Relaxed structures from a DFT study of an adlayer of atomic Ru on Ru/Si-terminated CsCl-type RuSi(110)

They can include metastable forms and reference structures, such as a clean host or a free molecule. Learned potentials proposed many of the starting structures, and made any amorphous part.

A slab (Ru33Si32, net moment 1.4 μB), relaxed in rev-vdW-DF2 with the first 32 atoms held:
65
Lattice="10.1525 0 0 -3.3842 9.5719 0 0 0 22.5" pbc="T T F"
Ru 0.846 1.196 6
Si 3.384 1.196 6
Ru 5.922 1.196 6
Si 8.46 1.196 6
Si 0 3.59 6
Ru 2.538 3.59 6
Si 5.076 3.59 6
Ru 7.614 3.59 6
Ru -0.846 5.982 6
Si 1.692 5.982 6
Ru 4.23 5.982 6
Si 6.768 5.982 6
Si -1.692 8.375 6
Ru 0.846 8.375 6
Si 3.384 8.375 6
Ru 5.922 8.375 6
Si 0 0 8.072
Ru 2.538 0 8.072
Si 5.076 0 8.072
Ru 7.614 0 8.072
Ru -0.846 2.393 8.072
Si 1.692 2.393 8.072
Ru 4.23 2.393 8.072
Si 6.768 2.393 8.072
Si -1.692 4.786 8.072
Ru 0.846 4.786 8.072
Si 3.384 4.786 8.072
Ru 5.922 4.786 8.072
Ru -2.538 7.179 8.072
Si 0 7.179 8.072
Ru 2.538 7.179 8.072
Si 5.076 7.179 8.072
Ru 0.852 1.192 10.083
Ru 5.923 1.198 10.097
Ru 2.538 3.589 10.079
Ru 7.615 3.587 10.104
Ru -0.849 5.98 10.097
Ru 4.224 5.986 10.083
Ru 0.846 8.374 10.081
Ru 5.922 8.375 10.079
Si 3.383 1.192 10.171
Si 8.472 1.198 10.204
Si 0.002 3.579 10.204
Si 5.073 3.601 10.204
Si 1.694 5.986 10.172
Si 6.757 5.981 10.204
Si -1.688 8.378 10.172
Si 3.381 8.373 10.172
Ru 4.181 2.377 12.121
Ru 0.892 4.803 12.12
Ru -2.539 7.232 12.121
Ru 2.529 7.186 12.12
Ru 4.23 9.524 12.12
Ru -0.834 9.564 12.12
Ru -0.81 2.368 12.168
Ru 5.891 4.808 12.165
Si 0.002 0.053 12.257
Si 6.613 2.183 12.283
Si 1.643 2.375 12.256
Si 3.433 4.804 12.257
Si -1.545 5.004 12.286
Si 5.077 7.127 12.256
Si 0.022 7.211 12.313
Si 1.671 9.542 12.313
Ru 7.628 3.579 13.746

A slab (Ru33Si32, net moment 1.5 μB), relaxed in rev-vdW-DF2 with the first 32 atoms held:
65
Lattice="10.1525 0 0 -3.3842 9.5719 0 0 0 22.5" pbc="T T F"
Ru 0.846 1.196 6
Si 3.384 1.196 6
Ru 5.922 1.196 6
Si 8.46 1.196 6
Si 0 3.59 6
Ru 2.538 3.59 6
Si 5.076 3.59 6
Ru 7.614 3.59 6
Ru -0.846 5.982 6
Si 1.692 5.982 6
Ru 4.23 5.982 6
Si 6.768 5.982 6
Si -1.692 8.375 6
Ru 0.846 8.375 6
Si 3.384 8.375 6
Ru 5.922 8.375 6
Si 0 0 8.072
Ru 2.538 0 8.072
Si 5.076 0 8.072
Ru 7.614 0 8.072
Ru -0.846 2.393 8.072
Si 1.692 2.393 8.072
Ru 4.23 2.393 8.072
Si 6.768 2.393 8.072
Si -1.692 4.786 8.072
Ru 0.846 4.786 8.072
Si 3.384 4.786 8.072
Ru 5.922 4.786 8.072
Ru -2.538 7.179 8.072
Si 0 7.179 8.072
Ru 2.538 7.179 8.072
Si 5.076 7.179 8.072
Ru 5.922 1.193 10.096
Si 0.01 3.611 10.149
Ru 2.534 3.588 10.084
Ru 7.618 3.591 10.096
Ru -0.832 5.977 10.077
Ru 4.23 5.987 10.084
Ru 0.855 8.364 10.077
Si 3.367 8.359 10.149
Ru 0.821 1.203 10.151
Si 3.392 1.202 10.166
Si 8.445 1.207 10.189
Si 5.072 3.592 10.182
Si 1.694 5.981 10.176
Si 6.766 5.973 10.166
Si -1.669 8.359 10.177
Ru 5.908 8.397 10.151
Ru 4.2 2.401 12.125
Ru 0.84 4.769 12.114
Ru 5.904 4.812 12.125
Ru -2.496 7.091 12.116
Ru 2.552 7.19 12.114
Ru -0.75 9.561 12.116
Ru 7.555 0.05 12.192
Ru 9.24 2.433 12.192
Si 3.378 4.79 12.246
Si 0.019 7.166 12.237
Si 5.123 0.043 12.31
Si 1.68 2.386 12.279
Si 6.691 2.448 12.296
Si 8.436 4.728 12.31
Si 5.079 7.192 12.279
Si -3.153 9.409 12.256
Ru 9.164 0.699 13.93

A slab (Ru36Si32), relaxed in rev-vdW-DF2 with the first 32 atoms held:
68
Lattice="10.1525 0 0 -3.3842 9.5719 0 0 0 22.5" pbc="T T F"
Ru 0.846 1.196 6
Si 3.384 1.196 6
Ru 5.922 1.196 6
Si 8.46 1.196 6
Si 0 3.59 6
Ru 2.538 3.59 6
Si 5.076 3.59 6
Ru 7.614 3.59 6
Ru -0.846 5.982 6
Si 1.692 5.982 6
Ru 4.23 5.982 6
Si 6.768 5.982 6
Si -1.692 8.375 6
Ru 0.846 8.375 6
Si 3.384 8.375 6
Ru 5.922 8.375 6
Si 0 0 8.072
Ru 2.538 0 8.072
Si 5.076 0 8.072
Ru 7.614 0 8.072
Ru -0.846 2.393 8.072
Si 1.692 2.393 8.072
Ru 4.23 2.393 8.072
Si 6.768 2.393 8.072
Si -1.692 4.786 8.072
Ru 0.846 4.786 8.072
Si 3.384 4.786 8.072
Ru 5.922 4.786 8.072
Ru -2.538 7.179 8.072
Si 0 7.179 8.072
Ru 2.538 7.179 8.072
Si 5.076 7.179 8.072
Ru 0.852 1.201 10.078
Ru 5.932 1.204 10.105
Si 8.487 1.227 10.121
Ru 2.55 3.588 10.101
Ru 7.615 3.591 10.087
Ru -0.843 5.979 10.082
Ru 4.207 5.994 10.121
Ru 0.846 8.371 10.093
Ru 5.924 8.377 10.099
Si 3.391 1.185 10.183
Si 0.003 3.602 10.17
Si 5.07 3.575 10.242
Si 1.677 5.974 10.157
Si 6.771 5.961 10.18
Si -1.701 8.359 10.173
Si 3.365 8.387 10.208
Ru 7.648 0.02 12.12
Ru -0.819 2.407 12.098
Ru 0.842 4.801 12.115
Ru -2.508 7.143 12.131
Ru -0.9 9.547 12.114
Ru 4.183 2.322 12.184
Ru 5.952 4.768 12.165
Ru 2.478 7.198 12.194
Si 5.165 7.157 12.2
Si 0.018 0.071 12.255
Si 1.703 2.392 12.256
Si 6.87 2.476 12.256
Si 3.317 4.582 12.311
Si -1.697 4.798 12.289
Si -0.015 7.17 12.267
Si 1.525 9.395 12.361
Ru 5.893 1.156 13.919
Ru 4.095 6.071 13.937
Ru 5.85 8.406 14.058
Ru 3.504 8.475 14.25

A slab (Ru36Si32, net moment 1 μB), relaxed in rev-vdW-DF2 with the first 32 atoms held:
68
Lattice="10.1525 0 0 -3.3842 9.5719 0 0 0 22.5" pbc="T T F"
Ru 0.846 1.196 6
Si 3.384 1.196 6
Ru 5.922 1.196 6
Si 8.46 1.196 6
Si 0 3.59 6
Ru 2.538 3.59 6
Si 5.076 3.59 6
Ru 7.614 3.59 6
Ru -0.846 5.982 6
Si 1.692 5.982 6
Ru 4.23 5.982 6
Si 6.768 5.982 6
Si -1.692 8.375 6
Ru 0.846 8.375 6
Si 3.384 8.375 6
Ru 5.922 8.375 6
Si 0 0 8.072
Ru 2.538 0 8.072
Si 5.076 0 8.072
Ru 7.614 0 8.072
Ru -0.846 2.393 8.072
Si 1.692 2.393 8.072
Ru 4.23 2.393 8.072
Si 6.768 2.393 8.072
Si -1.692 4.786 8.072
Ru 0.846 4.786 8.072
Si 3.384 4.786 8.072
Ru 5.922 4.786 8.072
Ru -2.538 7.179 8.072
Si 0 7.179 8.072
Ru 2.538 7.179 8.072
Si 5.076 7.179 8.072
Ru 0.844 1.199 10.081
Ru 5.925 1.204 10.098
Si -0.056 3.563 10.133
Ru 2.559 3.598 10.077
Ru 7.6 3.595 10.085
Ru -0.846 5.993 10.101
Ru 4.221 6.015 10.109
Ru 0.879 8.363 10.123
Si 3.399 8.389 10.143
Ru 5.938 8.389 10.099
Si 3.415 1.177 10.201
Si 8.444 1.188 10.194
Si 5.068 3.593 10.183
Si 1.696 5.973 10.181
Si 6.767 5.997 10.206
Si -1.688 8.358 10.214
Si 1.757 2.414 12.035
Ru 2.532 -0.001 12.148
Ru 9.267 2.365 12.138
Ru 0.827 4.76 12.087
Ru 5.905 4.775 12.132
Ru 4.193 9.513 12.119
Ru 4.27 2.4 12.156
Ru 2.539 7.142 12.212
Ru 7.608 7.174 12.185
Si 5.046 0.007 12.282
Si 6.777 2.36 12.27
Si 8.381 4.638 12.267
Si 5.116 7.165 12.285
Si 0.055 7.319 12.323
Si 6.694 9.436 12.331
Si 3.435 4.8 12.392
Ru 0.862 1.441 13.893
Ru -0.728 5.907 13.935
Ru 2.224 3.554 14.041
Ru 1.688 5.888 14.252

A slab (Ru36Si32), relaxed in rev-vdW-DF2 with the first 32 atoms held:
68
Lattice="10.1525 0 0 -3.3842 9.5719 0 0 0 22.5" pbc="T T F"
Ru 0.846 1.196 6
Si 3.384 1.196 6
Ru 5.922 1.196 6
Si 8.46 1.196 6
Si 0 3.59 6
Ru 2.538 3.59 6
Si 5.076 3.59 6
Ru 7.614 3.59 6
Ru -0.846 5.982 6
Si 1.692 5.982 6
Ru 4.23 5.982 6
Si 6.768 5.982 6
Si -1.692 8.375 6
Ru 0.846 8.375 6
Si 3.384 8.375 6
Ru 5.922 8.375 6
Si 0 0 8.072
Ru 2.538 0 8.072
Si 5.076 0 8.072
Ru 7.614 0 8.072
Ru -0.846 2.393 8.072
Si 1.692 2.393 8.072
Ru 4.23 2.393 8.072
Si 6.768 2.393 8.072
Si -1.692 4.786 8.072
Ru 0.846 4.786 8.072
Si 3.384 4.786 8.072
Ru 5.922 4.786 8.072
Ru -2.538 7.179 8.072
Si 0 7.179 8.072
Ru 2.538 7.179 8.072
Si 5.076 7.179 8.072
Ru 0.849 1.194 10.092
Ru 5.919 1.205 10.1
Ru 2.534 3.593 10.092
Ru 7.616 3.582 10.101
Ru -0.848 5.99 10.101
Ru 4.234 5.979 10.092
Ru 0.848 8.369 10.1
Ru 5.919 8.379 10.092
Si 3.356 1.212 10.207
Si 8.481 1.183 10.207
Si 0.027 3.573 10.207
Si 5.055 3.603 10.208
Si 1.714 5.968 10.207
Si 6.741 5.998 10.206
Si -1.714 8.39 10.207
Si 3.412 8.36 10.206
Si -1.692 4.787 12.113
Si 1.695 9.568 12.111
Si 0.001 0.001 12.243
Ru 2.522 0.001 12.155
Ru 7.63 -0.001 12.153
Ru -0.819 2.373 12.158
Ru 4.201 2.412 12.159
Si 6.769 2.391 12.246
Ru 0.862 4.785 12.154
Si 3.384 4.785 12.243
Ru 5.907 4.787 12.155
Si 0.002 7.179 12.241
Ru 2.567 7.16 12.157
Ru 7.586 7.199 12.157
Si 1.692 2.393 12.252
Si 5.077 7.178 12.251
Ru 5.784 1.148 13.962
Ru 7.74 3.642 13.962
Ru -0.969 5.936 13.961
Ru 0.964 8.429 13.962

A slab (Ru36Si32), relaxed in rev-vdW-DF2 with the first 32 atoms held:
68
Lattice="10.1525 0 0 -3.3842 9.5719 0 0 0 22.5" pbc="T T F"
Ru 0.846 1.196 6
Si 3.384 1.196 6
Ru 5.922 1.196 6
Si 8.46 1.196 6
Si 0 3.59 6
Ru 2.538 3.59 6
Si 5.076 3.59 6
Ru 7.614 3.59 6
Ru -0.846 5.982 6
Si 1.692 5.982 6
Ru 4.23 5.982 6
Si 6.768 5.982 6
Si -1.692 8.375 6
Ru 0.846 8.375 6
Si 3.384 8.375 6
Ru 5.922 8.375 6
Si 0 0 8.072
Ru 2.538 0 8.072
Si 5.076 0 8.072
Ru 7.614 0 8.072
Ru -0.846 2.393 8.072
Si 1.692 2.393 8.072
Ru 4.23 2.393 8.072
Si 6.768 2.393 8.072
Si -1.692 4.786 8.072
Ru 0.846 4.786 8.072
Si 3.384 4.786 8.072
Ru 5.922 4.786 8.072
Ru -2.538 7.179 8.072
Si 0 7.179 8.072
Ru 2.538 7.179 8.072
Si 5.076 7.179 8.072
Ru 0.852 1.194 10.08
Ru 5.961 1.208 10.062
Si 8.511 1.202 10.147
Ru 2.554 3.558 10.118
Ru 7.63 3.599 10.097
Ru -0.857 5.962 10.079
Si 1.663 5.96 10.126
Ru 4.178 5.995 10.13
Si -1.696 8.374 10.144
Ru 0.824 8.357 10.063
Ru 5.905 8.369 10.1
Si 3.416 1.166 10.221
Si 0.006 3.58 10.192
Si 5.044 3.609 10.237
Si 6.743 5.975 10.204
Si 3.341 8.396 10.233
Si 6.687 2.434 12.047
Ru -0.829 2.376 12.146
Ru 0.862 4.806 12.105
Ru -2.477 7.191 12.109
Ru -0.91 9.562 12.138
Ru 4.208 2.311 12.199
Si 1.657 2.391 12.228
Ru 5.927 4.805 12.17
Si 0.021 7.222 12.217
Ru 2.45 7.205 12.176
Ru 4.3 9.557 12.196
Si 10.141 0.016 12.279
Si 3.376 4.701 12.312
Si -1.657 4.848 12.257
Si 5.262 7.299 12.32
Si 1.275 9.389 13.041
Ru 7.603 3.385 13.936
Ru 6.283 1.289 14.034
Ru 4.183 6.198 13.97
Ru 3.182 8.453 14.204

A slab (Ru38Si32, net moment 0.3 μB), relaxed in rev-vdW-DF2 with the first 32 atoms held:
70
Lattice="10.1525 0 0 -3.3842 9.5719 0 0 0 22.5" pbc="T T F"
Ru 0.846 1.196 6
Si 3.384 1.196 6
Ru 5.922 1.196 6
Si 8.46 1.196 6
Si 0 3.59 6
Ru 2.538 3.59 6
Si 5.076 3.59 6
Ru 7.614 3.59 6
Ru -0.846 5.982 6
Si 1.692 5.982 6
Ru 4.23 5.982 6
Si 6.768 5.982 6
Si -1.692 8.375 6
Ru 0.846 8.375 6
Si 3.384 8.375 6
Ru 5.922 8.375 6
Si 0 0 8.072
Ru 2.538 0 8.072
Si 5.076 0 8.072
Ru 7.614 0 8.072
Ru -0.846 2.393 8.072
Si 1.692 2.393 8.072
Ru 4.23 2.393 8.072
Si 6.768 2.393 8.072
Si -1.692 4.786 8.072
Ru 0.846 4.786 8.072
Si 3.384 4.786 8.072
Ru 5.922 4.786 8.072
Ru -2.538 7.179 8.072
Si 0 7.179 8.072
Ru 2.538 7.179 8.072
Si 5.076 7.179 8.072
Ru 0.851 1.208 10.072
Ru 5.927 1.198 10.082
Si 5.058 3.544 10.143
Ru 2.543 3.6 10.1
Ru 7.603 3.587 10.114
Ru -0.861 5.993 10.096
Ru 4.235 5.989 10.129
Si -1.677 8.389 10.145
Ru 0.848 8.387 10.091
Si 3.392 8.423 10.145
Ru 5.958 8.369 10.137
Si 3.372 1.194 10.181
Si 8.478 1.193 10.193
Si -0.003 3.564 10.151
Si 1.675 5.997 10.179
Si 6.782 5.978 10.211
Ru 7.588 0.039 12.125
Ru 4.24 2.338 12.125
Ru -0.818 2.369 12.13
Ru 0.833 4.781 12.091
Ru 2.501 7.233 12.148
Ru -0.892 9.56 12.118
Si 3.405 4.689 12.208
Ru 5.908 4.724 12.187
Si 8.452 4.686 12.21
Ru -2.502 7.158 12.188
Si 5.033 7.254 12.165
Si 6.759 2.387 12.272
Si 0.015 7.222 12.284
Si 1.661 9.562 12.263
Si 1.686 2.337 12.368
Si 6.72 9.528 12.473
Ru 4.126 6.074 13.999
Ru 2.294 3.934 14.099
Ru -0.697 5.78 14.109
Ru 7.057 5.647 14.237
Ru 6.027 7.823 14.194
Ru 1.613 6.256 14.339

A slab (Ru38Si32), relaxed in rev-vdW-DF2 with the first 32 atoms held:
70
Lattice="10.1525 0 0 -3.3842 9.5719 0 0 0 22.5" pbc="T T F"
Ru 0.846 1.196 6
Si 3.384 1.196 6
Ru 5.922 1.196 6
Si 8.46 1.196 6
Si 0 3.59 6
Ru 2.538 3.59 6
Si 5.076 3.59 6
Ru 7.614 3.59 6
Ru -0.846 5.982 6
Si 1.692 5.982 6
Ru 4.23 5.982 6
Si 6.768 5.982 6
Si -1.692 8.375 6
Ru 0.846 8.375 6
Si 3.384 8.375 6
Ru 5.922 8.375 6
Si 0 0 8.072
Ru 2.538 0 8.072
Si 5.076 0 8.072
Ru 7.614 0 8.072
Ru -0.846 2.393 8.072
Si 1.692 2.393 8.072
Ru 4.23 2.393 8.072
Si 6.768 2.393 8.072
Si -1.692 4.786 8.072
Ru 0.846 4.786 8.072
Si 3.384 4.786 8.072
Ru 5.922 4.786 8.072
Ru -2.538 7.179 8.072
Si 0 7.179 8.072
Ru 2.538 7.179 8.072
Si 5.076 7.179 8.072
Ru -0.86 5.992 10.017
Ru 0.836 1.199 10.121
Ru 5.937 1.186 10.066
Si -0.046 3.551 10.129
Ru 7.619 3.571 10.086
Si 1.713 6.039 10.129
Ru 4.224 5.991 10.121
Ru 0.865 8.377 10.086
Ru 5.938 8.365 10.117
Si 3.399 1.167 10.158
Si 8.45 1.186 10.158
Ru 2.509 3.61 10.177
Si 5.109 3.586 10.158
Si 6.809 5.967 10.242
Si -1.664 8.342 10.241
Si 3.39 8.389 10.158
Ru 0.63 4.939 12.021
Ru 7.591 0.017 12.104
Ru 4.307 2.339 12.095
Ru 2.594 0.013 12.158
Si 6.798 2.415 12.242
Ru 9.277 2.422 12.197
Ru 5.929 4.729 12.158
Ru -2.512 7.161 12.203
Ru 2.501 7.198 12.197
Si 1.682 9.537 12.242
Si 1.778 2.444 12.261
Si 3.365 4.688 12.261
Si 5.163 7.275 12.264
Si 6.707 9.459 12.264
Si 8.297 4.637 12.572
Si 0.086 7.384 12.573
Ru 0.899 1.146 13.973
Ru 4.296 5.949 13.973
Ru 0.413 3.59 14.137
Ru 1.83 5.593 14.137
Ru 2.928 3.313 14.168
Ru -0.741 5.909 14.172

A slab (Ru38Si32, net moment 3.2 μB), relaxed in rev-vdW-DF2 with the first 32 atoms held:
70
Lattice="10.1525 0 0 -3.3842 9.5719 0 0 0 22.5" pbc="T T F"
Ru 0.846 1.196 6
Si 3.384 1.196 6
Ru 5.922 1.196 6
Si 8.46 1.196 6
Si 0 3.59 6
Ru 2.538 3.59 6
Si 5.076 3.59 6
Ru 7.614 3.59 6
Ru -0.846 5.982 6
Si 1.692 5.982 6
Ru 4.23 5.982 6
Si 6.768 5.982 6
Si -1.692 8.375 6
Ru 0.846 8.375 6
Si 3.384 8.375 6
Ru 5.922 8.375 6
Si 0 0 8.072
Ru 2.538 0 8.072
Si 5.076 0 8.072
Ru 7.614 0 8.072
Ru -0.846 2.393 8.072
Si 1.692 2.393 8.072
Ru 4.23 2.393 8.072
Si 6.768 2.393 8.072
Si -1.692 4.786 8.072
Ru 0.846 4.786 8.072
Si 3.384 4.786 8.072
Ru 5.922 4.786 8.072
Ru -2.538 7.179 8.072
Si 0 7.179 8.072
Ru 2.538 7.179 8.072
Si 5.076 7.179 8.072
Ru 0.857 1.198 10.08
Ru 5.933 1.198 10.079
Ru 2.54 3.595 10.09
Ru 7.617 3.595 10.089
Ru -0.866 6.025 10.12
Ru 4.21 6.026 10.12
Si -1.676 8.405 10.148
Ru 0.873 8.373 10.119
Si 3.4 8.405 10.148
Ru 5.95 8.374 10.12
Si 3.387 1.202 10.184
Si 8.463 1.203 10.185
Si -0.003 3.556 10.152
Si 5.074 3.556 10.152
Si 1.683 6.009 10.186
Si 6.76 6.009 10.186
Ru 2.534 0.005 12.117
Ru 7.61 0.005 12.117
Ru -0.805 2.344 12.126
Ru 4.272 2.344 12.126
Si 3.361 4.661 12.121
Si 8.436 4.661 12.121
Ru 0.835 4.783 12.102
Ru 5.911 4.783 12.102
Ru -2.537 7.215 12.223
Ru 2.539 7.216 12.223
Si -0.016 7.243 12.328
Si 5.06 7.243 12.327
Si 1.695 9.556 12.258
Si 6.772 9.555 12.257
Si 1.702 2.364 12.429
Si 6.778 2.363 12.436
Ru -0.887 5.707 14.03
Ru 4.188 5.707 14.03
Ru 2.3 3.991 14.161
Ru 7.377 3.995 14.163
Ru 1.418 6.293 14.283
Ru 6.492 6.296 14.284

A slab (Ru38Si32), relaxed in rev-vdW-DF2 with the first 32 atoms held:
70
Lattice="10.1525 0 0 -3.3842 9.5719 0 0 0 22.5" pbc="T T F"
Ru 0.846 1.196 6
Si 3.384 1.196 6
Ru 5.922 1.196 6
Si 8.46 1.196 6
Si 0 3.59 6
Ru 2.538 3.59 6
Si 5.076 3.59 6
Ru 7.614 3.59 6
Ru -0.846 5.982 6
Si 1.692 5.982 6
Ru 4.23 5.982 6
Si 6.768 5.982 6
Si -1.692 8.375 6
Ru 0.846 8.375 6
Si 3.384 8.375 6
Ru 5.922 8.375 6
Si 0 0 8.072
Ru 2.538 0 8.072
Si 5.076 0 8.072
Ru 7.614 0 8.072
Ru -0.846 2.393 8.072
Si 1.692 2.393 8.072
Ru 4.23 2.393 8.072
Si 6.768 2.393 8.072
Si -1.692 4.786 8.072
Ru 0.846 4.786 8.072
Si 3.384 4.786 8.072
Ru 5.922 4.786 8.072
Ru -2.538 7.179 8.072
Si 0 7.179 8.072
Ru 2.538 7.179 8.072
Si 5.076 7.179 8.072
Ru 0.844 1.139 10.077
Ru 5.905 1.241 10.111
Si 3.371 1.274 10.149
Ru 2.547 3.604 10.075
Ru 7.621 3.59 10.092
Ru -0.854 5.97 10.078
Ru 4.225 5.983 10.092
Si -1.682 8.299 10.144
Ru 5.938 8.332 10.11
Ru 0.849 8.433 10.078
Si 8.454 1.201 10.197
Si 0.038 3.566 10.193
Si 5.083 3.606 10.156
Si 1.656 6.006 10.191
Si 6.76 5.964 10.157
Si 3.391 8.372 10.196
Ru 7.615 0 12.128
Ru -0.822 2.428 12.137
Ru 0.846 4.788 12.144
Ru 5.921 4.783 12.103
Ru 2.518 7.145 12.135
Ru -0.844 9.562 12.123
Si 10.093 0.016 12.184
Ru 4.168 2.414 12.199
Si -1.689 4.784 12.216
Si 3.38 4.787 12.215
Ru -2.486 7.157 12.196
Si 1.753 9.557 12.186
Si 6.882 2.462 12.286
Si 4.965 7.108 12.284
Si 1.87 2.732 12.824
Si -0.177 6.86 12.781
Ru 5.827 1.267 14.025
Ru 6.014 8.307 14.024
Ru 0.698 1.196 14.067
Ru 0.992 8.368 14.064
Ru 3.338 1.018 14.263
Ru -1.646 8.546 14.264

A slab (Ru40Si32), relaxed in rev-vdW-DF2 with the first 32 atoms held:
72
Lattice="10.1525 0 0 -3.3842 9.5719 0 0 0 22.5" pbc="T T F"
Ru 0.846 1.196 6
Si 3.384 1.196 6
Ru 5.922 1.196 6
Si 8.46 1.196 6
Si 0 3.59 6
Ru 2.538 3.59 6
Si 5.076 3.59 6
Ru 7.614 3.59 6
Ru -0.846 5.982 6
Si 1.692 5.982 6
Ru 4.23 5.982 6
Si 6.768 5.982 6
Si -1.692 8.375 6
Ru 0.846 8.375 6
Si 3.384 8.375 6
Ru 5.922 8.375 6
Si 0 0 8.072
Ru 2.538 0 8.072
Si 5.076 0 8.072
Ru 7.614 0 8.072
Ru -0.846 2.393 8.072
Si 1.692 2.393 8.072
Ru 4.23 2.393 8.072
Si 6.768 2.393 8.072
Si -1.692 4.786 8.072
Ru 0.846 4.786 8.072
Si 3.384 4.786 8.072
Ru 5.922 4.786 8.072
Ru -2.538 7.179 8.072
Si 0 7.179 8.072
Ru 2.538 7.179 8.072
Si 5.076 7.179 8.072
Ru 0.838 1.191 10.082
Ru 5.915 1.19 10.081
Ru 2.532 3.621 10.081
Ru 7.608 3.621 10.08
Ru -0.839 5.952 10.08
Ru 4.237 5.952 10.079
Ru 0.856 8.384 10.081
Ru 5.932 8.384 10.081
Si 3.35 1.206 10.184
Si 8.426 1.206 10.185
Si 0.009 3.541 10.15
Si 5.085 3.541 10.151
Si 1.683 6.034 10.153
Si 6.76 6.034 10.153
Si -1.655 8.368 10.186
Si 3.421 8.368 10.186
Ru 2.54 0.003 12.131
Ru 7.616 0.003 12.132
Si -1.691 4.788 12.123
Si 3.386 4.788 12.123
Si 0.002 0.002 12.185
Si 5.078 0.002 12.184
Ru -0.808 2.401 12.164
Ru 4.268 2.4 12.164
Ru 0.848 4.784 12.19
Ru 5.924 4.784 12.19
Ru 2.501 7.175 12.165
Ru 7.578 7.175 12.165
Si 1.498 2.132 12.698
Si 6.574 2.131 12.703
Si 0.202 7.458 12.722
Si 5.278 7.458 12.722
Ru 2.696 3.586 14.069
Ru 7.773 3.586 14.069
Ru -1.001 5.987 14.067
Ru 4.076 5.988 14.067
Ru 0.103 3.763 14.41
Ru 5.179 3.763 14.411
Ru 1.593 5.814 14.408
Ru 6.67 5.814 14.409

A slab (Ru40Si32), relaxed in rev-vdW-DF2 with the first 32 atoms held:
72
Lattice="10.1525 0 0 -3.3842 9.5719 0 0 0 22.5" pbc="T T F"
Ru 0.846 1.196 6
Si 3.384 1.196 6
Ru 5.922 1.196 6
Si 8.46 1.196 6
Si 0 3.59 6
Ru 2.538 3.59 6
Si 5.076 3.59 6
Ru 7.614 3.59 6
Ru -0.846 5.982 6
Si 1.692 5.982 6
Ru 4.23 5.982 6
Si 6.768 5.982 6
Si -1.692 8.375 6
Ru 0.846 8.375 6
Si 3.384 8.375 6
Ru 5.922 8.375 6
Si 0 0 8.072
Ru 2.538 0 8.072
Si 5.076 0 8.072
Ru 7.614 0 8.072
Ru -0.846 2.393 8.072
Si 1.692 2.393 8.072
Ru 4.23 2.393 8.072
Si 6.768 2.393 8.072
Si -1.692 4.786 8.072
Ru 0.846 4.786 8.072
Si 3.384 4.786 8.072
Ru 5.922 4.786 8.072
Ru -2.538 7.179 8.072
Si 0 7.179 8.072
Ru 2.538 7.179 8.072
Si 5.076 7.179 8.072
Ru 0.845 1.198 10.097
Ru 5.924 1.195 10.118
Si 8.45 1.203 10.092
Si -0.01 3.596 10.092
Ru 2.537 3.591 10.097
Ru 7.617 3.588 10.118
Ru -0.844 5.981 10.119
Si 1.682 5.989 10.092
Ru 4.229 5.984 10.097
Ru 0.848 8.374 10.118
Si 3.374 8.382 10.092
Ru 5.921 8.377 10.097
Si 3.377 1.202 10.199
Si 5.069 3.595 10.199
Si 6.761 5.987 10.199
Si -1.7 8.38 10.199
Ru -0.807 2.364 12.085
Ru 0.885 4.757 12.085
Ru 2.578 7.15 12.085
Ru 4.27 9.543 12.085
Ru 4.245 2.381 12.162
Ru 5.937 4.774 12.162
Ru -2.523 7.167 12.162
Ru -0.831 9.56 12.162
Si 5.053 0.016 12.28
Si 6.745 2.409 12.28
Si 8.437 4.802 12.28
Si -0.024 7.195 12.28
Si 1.768 2.338 12.373
Si 3.46 4.731 12.373
Si 5.152 7.124 12.373
Si -3.308 9.517 12.373
Ru 0.421 1.496 14.173
Ru 7.993 1.526 14.162
Ru -0.467 3.919 14.162
Ru 2.113 3.889 14.173
Ru 1.225 6.312 14.162
Ru 3.805 6.282 14.173
Ru 2.917 8.705 14.163
Ru 5.497 8.675 14.173

A slab (Ru40Si32), relaxed in rev-vdW-DF2 with the first 32 atoms held:
72
Lattice="10.1525 0 0 -3.3842 9.5719 0 0 0 22.5" pbc="T T F"
Ru 0.846 1.196 6
Si 3.384 1.196 6
Ru 5.922 1.196 6
Si 8.46 1.196 6
Si 0 3.59 6
Ru 2.538 3.59 6
Si 5.076 3.59 6
Ru 7.614 3.59 6
Ru -0.846 5.982 6
Si 1.692 5.982 6
Ru 4.23 5.982 6
Si 6.768 5.982 6
Si -1.692 8.375 6
Ru 0.846 8.375 6
Si 3.384 8.375 6
Ru 5.922 8.375 6
Si 0 0 8.072
Ru 2.538 0 8.072
Si 5.076 0 8.072
Ru 7.614 0 8.072
Ru -0.846 2.393 8.072
Si 1.692 2.393 8.072
Ru 4.23 2.393 8.072
Si 6.768 2.393 8.072
Si -1.692 4.786 8.072
Ru 0.846 4.786 8.072
Si 3.384 4.786 8.072
Ru 5.922 4.786 8.072
Ru -2.538 7.179 8.072
Si 0 7.179 8.072
Ru 2.538 7.179 8.072
Si 5.076 7.179 8.072
Ru 2.557 3.609 10.028
Ru 0.826 1.198 10.077
Ru 5.913 1.194 10.104
Si -0.029 3.525 10.14
Ru 7.615 3.59 10.12
Si 1.72 6.015 10.135
Ru 4.241 5.998 10.104
Ru 0.853 8.39 10.113
Si 3.411 8.376 10.146
Ru 5.942 8.37 10.091
Si 3.321 1.21 10.236
Si 8.447 1.181 10.167
Si 5.039 3.541 10.155
Ru -0.847 5.99 10.17
Si 6.745 5.969 10.169
Si -1.7 8.397 10.155
Ru 0.965 4.651 12.047
Ru 5.907 4.776 12.138
Ru 4.232 9.543 12.105
Si 5.091 0.047 12.223
Si 10.13 0.016 12.231
Ru -0.836 2.37 12.194
Ru 4.183 2.372 12.158
Si 3.438 4.754 12.22
Si 0.028 7.188 12.222
Ru 2.545 7.168 12.15
Ru 7.527 7.159 12.183
Ru -0.937 9.545 12.159
Si 6.649 2.28 12.297
Si -1.647 4.864 12.332
Si 5.082 7.221 12.403
Si 1.498 2.109 12.789
Ru 7.461 3.605 14.07
Ru 2.469 3.723 14.14
Ru 4.137 5.965 14.147
Ru 0.885 8.43 14.056
Ru -0.221 4.089 14.197
Ru 1.421 5.984 14.182
Ru 6.678 5.902 14.332
Ru -1.082 6.532 14.268
